Relaxed structures: Fm-3m NdS(100) on P63mc KSnAs(10-10)

3 cells of NdS(100) on 1 of KSnAs(10-10), with [011] along [1-210]; the film is strained by +4.3% and +1.6% in the plane and −0.7% along its normal. The learned potential PET-MAD placed the film on the substrate, for up to three pairs of terminations. DFT then relaxed up to 6 Å on each side of the interface, with the rest of the substrate held and the rest of the film rigid, and the same atoms of each slab alone.

The interface (14 As, 14 K, 15 Nd, 15 S and 14 Sn atoms), relaxed in r2SCAN+rVV10:
72
Lattice="4.1196 0 0 0 12.6898 0 0 0 51.2" pbc="T T F"
Sn 2.026 10.263 6.835
K 4.107 0.614 6.876
As 4.087 8.611 7.178
K 2.038 6.089 8.013
As 2.05 2.591 8.249
Sn 4.11 3.635 9.578
Sn 0.011 9.981 9.572
K 2.061 0.163 10.552
As 2.068 8.62 10.749
As 0 2.267 11.934
K 0 6.35 11.934
Sn 2.06 3.588 13.123
Sn 2.06 9.933 13.123
K 0 0.005 14.312
As 0 8.612 14.312
As 2.06 2.267 15.502
K 2.06 6.35 15.502
Sn 0 3.588 16.691
Sn 0 9.933 16.691
K 2.06 0.005 17.88
As 2.06 8.612 17.88
As 0 2.267 19.069
K 0 6.35 19.069
Sn 2.06 3.588 20.259
Sn 2.06 9.933 20.259
K 0 0.005 21.448
As 0 8.612 21.448
As 2.06 2.267 22.637
K 2.06 6.35 22.637
Sn 0 3.588 23.826
Sn 0 9.933 23.826
K 2.06 0.005 25.016
As 2.06 8.612 25.016
As 0.001 2.198 26.125
K 0.001 6.493 26.281
Sn 2.061 3.594 27.195
Sn 2.066 10.097 27.429
K 0.007 12.623 28.627
As 0.007 9.253 29.021
K 2.067 6.858 29.387
As 2.068 2.236 29.645
Sn 0.008 3.975 29.922
Nd 0.013 9.913 32.231
Nd 0.013 1.725 32.324
S 2.073 12.087 32.331
S 2.073 7.837 32.384
S 2.072 3.719 32.693
Nd 0.013 5.713 32.665
S 0.014 1.521 35.248
S 0.014 9.999 35.205
Nd 2.074 7.947 35.295
Nd 2.074 12.024 35.256
Nd 2.074 3.687 35.405
S 0.015 5.79 35.398
Nd 0.014 1.534 38.164
S 2.074 3.649 38.164
Nd 0.014 5.764 38.164
S 2.074 7.879 38.164
Nd 0.014 9.994 38.164
S 2.074 12.109 38.164
S 0.013 1.539 41.079
Nd 2.076 3.655 41.102
S 0.013 5.769 41.079
Nd 2.076 7.885 41.102
S 0.013 9.999 41.079
Nd 2.076 12.115 41.102
Nd 0.014 1.54 43.881
Nd 0.014 5.769 43.881
Nd 0.014 9.999 43.881
S 2.075 3.654 44.127
S 2.075 7.884 44.127
S 2.075 12.114 44.127

The strained slab of Fm-3m NdS(100) alone (15 Nd and 15 S atoms), relaxed in r2SCAN+rVV10:
30
Lattice="4.1196 0 0 0 12.6898 0 0 0 25.6" pbc="T T F"
S 2.08 3.63 6.978
S 2.08 7.86 6.978
S 2.08 12.09 6.978
Nd 0.02 1.515 7.304
Nd 0.02 5.746 7.304
Nd 0.02 9.976 7.304
Nd 2.08 3.63 9.931
Nd 2.08 7.858 9.931
Nd 2.08 12.09 9.931
S 0.021 1.514 10.01
S 0.021 5.744 10.01
S 0.021 9.974 10.01
Nd 0.022 1.512 12.801
S 2.082 3.627 12.801
Nd 0.022 5.742 12.801
S 2.082 7.857 12.801
Nd 0.022 9.972 12.801
S 2.082 12.087 12.801
S 0.021 1.518 15.716
Nd 2.083 3.634 15.738
S 0.021 5.748 15.716
Nd 2.083 7.863 15.738
S 0.021 9.978 15.716
Nd 2.083 12.093 15.738
Nd 0.021 1.518 18.518
Nd 0.021 5.748 18.518
Nd 0.021 9.978 18.518
S 2.083 3.632 18.763
S 2.083 7.862 18.763
S 2.083 12.092 18.763
